Relaxed structures from a DFT study of MoF6 adsorbed on bare monoclinic HfO2(-111)

They can include metastable forms and reference structures, such as a clean host or a free molecule. Learned potentials proposed many of the starting structures, and made any amorphous part.

A slab (F6Hf36MoO72), relaxed in r2SCAN+rVV10 with the first 36 atoms held:
115
Lattice="11.8704 0 0 -4.9449 11.0328 0 0 0 30" pbc="T T F"
O 7.925 3.174 5
O 2.319 6.852 5
O -3.286 10.529 5
O 10.59 0.415 5.448
O 4.985 4.093 5.448
O -0.62 7.771 5.448
O 4.385 0.5 5.553
O -1.22 4.177 5.553
O 5.045 7.855 5.553
O 8.164 0.628 5.949
Hf 9.442 2.306 5.904
O 2.559 4.306 5.949
Hf 3.837 5.984 5.904
O -3.046 7.983 5.949
Hf -1.768 9.662 5.904
O 1.771 1.988 6.135
O 8.036 5.665 6.135
O 2.431 9.343 6.135
Hf 3.791 2.556 6.16
Hf -1.815 6.234 6.16
Hf 4.451 9.911 6.16
Hf 6.25 0.095 6.445
Hf 0.579 0.316 6.425
Hf 0.645 3.773 6.445
Hf 6.844 3.994 6.425
Hf 6.91 7.45 6.445
Hf 1.239 7.671 6.425
O 5.826 2.099 6.943
O 0.221 5.776 6.943
O 6.486 9.454 6.943
O -0.571 2.208 7.154
O 5.695 5.886 7.154
O 0.089 9.564 7.154
O 8.513 3.061 7.492
O 2.908 6.738 7.492
O -2.697 10.416 7.492
O 3.733 2.892 8.119
O -1.868 6.56 8.127
O 4.391 10.258 8.139
O 6.647 0.176 8.504
O 1.018 3.86 8.493
O 7.302 7.519 8.499
O 0.222 0.269 8.733
O 6.499 3.935 8.736
O 0.899 7.632 8.73
Hf 5.493 2.019 9.034
Hf -0.119 5.703 9.027
Hf 6.141 9.38 9.031
O 4.218 0.43 9.192
O -1.395 4.109 9.235
O 4.881 7.779 9.175
Hf -0.286 2.245 9.295
Hf 5.983 5.905 9.274
Hf 0.377 9.601 9.273
Hf 8.539 3.503 9.518
Hf 2.943 7.229 9.49
Hf -2.674 10.901 9.487
O 9.646 1.665 9.585
O 4.039 5.351 9.563
O -1.569 9.027 9.558
Hf 2.762 3.764 9.715
Hf -2.835 7.437 9.724
Hf 8.385 0.078 9.786
O 1.751 1.846 10.04
O 8.057 5.479 10.07
O 2.43 9.211 10.087
O 7.215 1.915 10.291
O 1.614 5.604 10.261
O -3.983 9.284 10.257
O 4.472 2.886 10.603
O -1.065 6.596 10.63
O 5.173 10.197 10.649
O -0.288 2.712 11.312
O 6.024 6.397 11.269
O 0.382 10.047 11.284
O 3.244 7.213 11.577
O -2.372 10.92 11.596
O 8.857 3.491 11.762
O 2.413 3.697 11.814
O -3.173 7.381 11.796
O 8.111 0.058 11.929
Hf 1.381 1.782 12.332
Hf 7.693 5.457 12.333
Hf 2.035 5.71 12.303
Hf -3.579 9.36 12.305
Hf 7.499 2.035 12.416
Hf 2.066 9.163 12.359
O 6.408 3.821 12.477
O 0.234 0.082 12.612
Hf 4.404 3.229 12.57
Hf -1.131 6.987 12.587
O 5.599 1.481 12.662
O 0.916 7.498 12.651
Hf 5.196 10.393 12.669
O 0.122 5.22 12.832
O 6.396 8.743 12.798
Hf -1.111 3.651 12.929
Hf 5.072 7.072 12.872
Hf -0.558 10.841 12.856
O 3.864 5.276 13.223
O -1.73 8.973 13.22
O 3.236 1.686 13.32
O -2.304 5.486 13.269
O 3.928 8.909 13.303
O 9.606 1.435 13.442
O 0.367 2.636 13.767
O 6.606 6.225 13.768
O 0.996 10.024 13.761
F 7.62 2.186 14.514
F 9.839 3.334 14.879
F 5.454 10.735 14.872
Mo 9.428 1.408 15.271
F 8.218 0.103 15.648
F 10.964 1.54 16.22
F 8.672 2.253 16.717

A slab (F6Hf36MoO72), relaxed in r2SCAN+rVV10 with the first 36 atoms held:
115
Lattice="11.8704 0 0 -4.9449 11.0328 0 0 0 30" pbc="T T F"
O 7.925 3.174 5
O 2.319 6.852 5
O -3.286 10.529 5
O 10.59 0.415 5.448
O 4.985 4.093 5.448
O -0.62 7.771 5.448
O 4.385 0.5 5.553
O -1.22 4.177 5.553
O 5.045 7.855 5.553
O 8.164 0.628 5.949
Hf 9.442 2.306 5.904
O 2.559 4.306 5.949
Hf 3.837 5.984 5.904
O -3.046 7.983 5.949
Hf -1.768 9.662 5.904
O 1.771 1.988 6.135
O 8.036 5.665 6.135
O 2.431 9.343 6.135
Hf 3.791 2.556 6.16
Hf -1.815 6.234 6.16
Hf 4.451 9.911 6.16
Hf 6.25 0.095 6.445
Hf 0.579 0.316 6.425
Hf 0.645 3.773 6.445
Hf 6.844 3.994 6.425
Hf 6.91 7.45 6.445
Hf 1.239 7.671 6.425
O 5.826 2.099 6.943
O 0.221 5.776 6.943
O 6.486 9.454 6.943
O -0.571 2.208 7.154
O 5.695 5.886 7.154
O 0.089 9.564 7.154
O 8.513 3.061 7.492
O 2.908 6.738 7.492
O -2.697 10.416 7.492
O 3.739 2.887 8.127
O -1.872 6.578 8.139
O 4.392 10.239 8.124
O 6.628 0.183 8.493
O 1.032 3.851 8.497
O 7.305 7.531 8.503
O 0.232 0.257 8.735
O 6.498 3.946 8.731
O 0.881 7.621 8.737
Hf 5.486 2.024 9.03
Hf -0.122 5.702 9.033
Hf 6.147 9.374 9.029
O 4.207 0.433 9.209
O -1.384 4.102 9.195
O 4.881 7.783 9.209
Hf -0.285 2.23 9.272
Hf 5.983 5.917 9.275
Hf 0.374 9.602 9.292
Hf 8.543 3.542 9.494
Hf 2.932 7.216 9.491
Hf -2.668 10.879 9.511
O 9.638 1.672 9.552
O 4.034 5.346 9.557
O -1.563 9.026 9.603
Hf 8.366 0.082 9.726
Hf 2.768 3.756 9.729
Hf -2.826 7.422 9.781
O 1.778 1.823 10.047
O 2.425 9.191 10.037
O 8.033 5.524 10.07
O 7.217 1.919 10.27
O 1.618 5.602 10.266
O -3.992 9.266 10.283
O 4.532 2.904 10.637
O 5.164 10.268 10.612
O -1.097 6.524 10.655
O -0.263 2.666 11.286
O 5.976 6.329 11.29
O 0.436 10.138 11.281
O 8.835 3.537 11.589
O 3.223 7.238 11.606
O -2.414 10.926 11.709
O 8.035 0.011 11.822
O 2.424 3.688 11.807
O -3.155 7.357 11.916
Hf 1.426 1.775 12.344
Hf 7.628 2.019 12.316
Hf 2.018 5.677 12.315
Hf 2.048 9.135 12.337
Hf -3.692 9.372 12.348
Hf 7.673 5.467 12.366
O 0.172 0.106 12.641
Hf 4.471 3.282 12.599
O 6.274 8.811 12.629
Hf 5.079 10.572 12.585
O 6.508 3.803 12.666
Hf -1.092 6.746 12.662
O 0.896 7.431 12.662
O 5.72 1.521 12.843
O 0.111 5.08 12.795
F -1.458 8.904 12.76
Hf -1.199 3.395 12.883
Hf 5.052 7.144 12.854
Hf -0.463 10.959 12.913
O 9.465 1.597 13.237
O 3.867 5.282 13.226
O 3.296 1.777 13.3
O -2.337 5.234 13.323
O 3.909 9.037 13.327
O 0.343 2.568 13.782
O 6.595 6.33 13.775
O 1.021 9.986 13.764
O -3.431 8.944 14.513
F -1.342 7.476 14.783
F -1.498 10.438 14.801
Mo -2.279 8.888 15.8
F -0.613 9.008 16.588
F -2.934 7.544 16.828
F -3.025 10.099 16.93

A slab (F6Hf36MoO72), relaxed in r2SCAN+rVV10 with the first 36 atoms held:
115
Lattice="11.8704 0 0 -4.9449 11.0328 0 0 0 30" pbc="T T F"
O 7.925 3.174 5
O 2.319 6.852 5
O -3.286 10.529 5
O 10.59 0.415 5.448
O 4.985 4.093 5.448
O -0.62 7.771 5.448
O 4.385 0.5 5.553
O -1.22 4.177 5.553
O 5.045 7.855 5.553
O 8.164 0.628 5.949
Hf 9.442 2.306 5.904
O 2.559 4.306 5.949
Hf 3.837 5.984 5.904
O -3.046 7.983 5.949
Hf -1.768 9.662 5.904
O 1.771 1.988 6.135
O 8.036 5.665 6.135
O 2.431 9.343 6.135
Hf 3.791 2.556 6.16
Hf -1.815 6.234 6.16
Hf 4.451 9.911 6.16
Hf 6.25 0.095 6.445
Hf 0.579 0.316 6.425
Hf 0.645 3.773 6.445
Hf 6.844 3.994 6.425
Hf 6.91 7.45 6.445
Hf 1.239 7.671 6.425
O 5.826 2.099 6.943
O 0.221 5.776 6.943
O 6.486 9.454 6.943
O -0.571 2.208 7.154
O 5.695 5.886 7.154
O 0.089 9.564 7.154
O 8.513 3.061 7.492
O 2.908 6.738 7.492
O -2.697 10.416 7.492
O 3.732 2.888 8.131
O -1.87 6.599 8.12
O 4.397 10.251 8.131
O 6.632 0.173 8.503
O 1.036 3.847 8.497
O 7.307 7.548 8.502
O 0.231 0.26 8.732
O 6.5 3.952 8.736
O 0.884 7.64 8.731
Hf 5.486 2.036 9.022
Hf -0.11 5.704 9.041
Hf 6.144 9.373 9.034
O -1.393 4.102 9.148
O 4.215 0.428 9.234
O 4.875 7.787 9.172
Hf -0.284 2.245 9.262
Hf 5.982 5.939 9.291
Hf 0.368 9.606 9.318
Hf 8.545 3.554 9.496
Hf 2.924 7.188 9.47
Hf -2.68 10.89 9.494
O 9.646 1.671 9.569
O 4.053 5.35 9.566
O -1.562 9.034 9.618
Hf 8.379 0.098 9.729
Hf -2.825 7.422 9.75
Hf 2.754 3.787 9.757
O 1.769 1.83 10.057
O 8.02 5.531 10.069
O 2.439 9.185 10.054
O 1.634 5.619 10.247
O 7.221 1.916 10.272
O -3.997 9.285 10.321
O 4.529 2.896 10.625
O -1.164 6.473 10.601
O 5.173 10.243 10.638
O -0.264 2.762 11.257
O 6.024 6.469 11.298
O 0.476 10.121 11.361
O 8.85 3.541 11.583
O 3.279 7.282 11.563
O -2.347 10.895 11.646
O 2.414 3.749 11.822
O 3.079 11.021 11.828
O -3.117 7.409 11.891
O 0.793 7.543 12.191
Hf 2.176 9.013 12.185
Hf 1.38 1.859 12.323
Hf 7.636 1.995 12.318
Hf 7.667 5.477 12.352
Hf 2.032 5.755 12.433
Hf -3.634 9.364 12.368
O 0.234 0.143 12.565
Hf 4.508 3.282 12.57
O 6.534 3.774 12.611
Hf -1.12 6.856 12.61
Hf 5.133 10.61 12.601
O 0.109 5.165 12.786
Hf -0.642 11.005 12.81
O 5.752 1.423 12.929
Hf -1.206 3.506 12.853
Hf 5.045 7.135 12.93
O 6.374 8.863 12.887
O 4.066 5.212 13.048
O 9.488 1.599 13.207
O 3.268 1.78 13.19
O -2.352 5.303 13.287
O 3.941 9.085 13.281
O -1.591 8.982 13.354
O 0.316 2.631 13.758
O 6.613 6.297 13.783
F 2.493 6.92 14.029
O 0.813 9.629 14.013
F -0.566 7.146 14.655
F -1.164 10.885 14.834
Mo -0.358 9.035 15.238
F -2.051 8.749 15.925
F 0.877 8.049 16.16
F -0.027 10.11 16.693
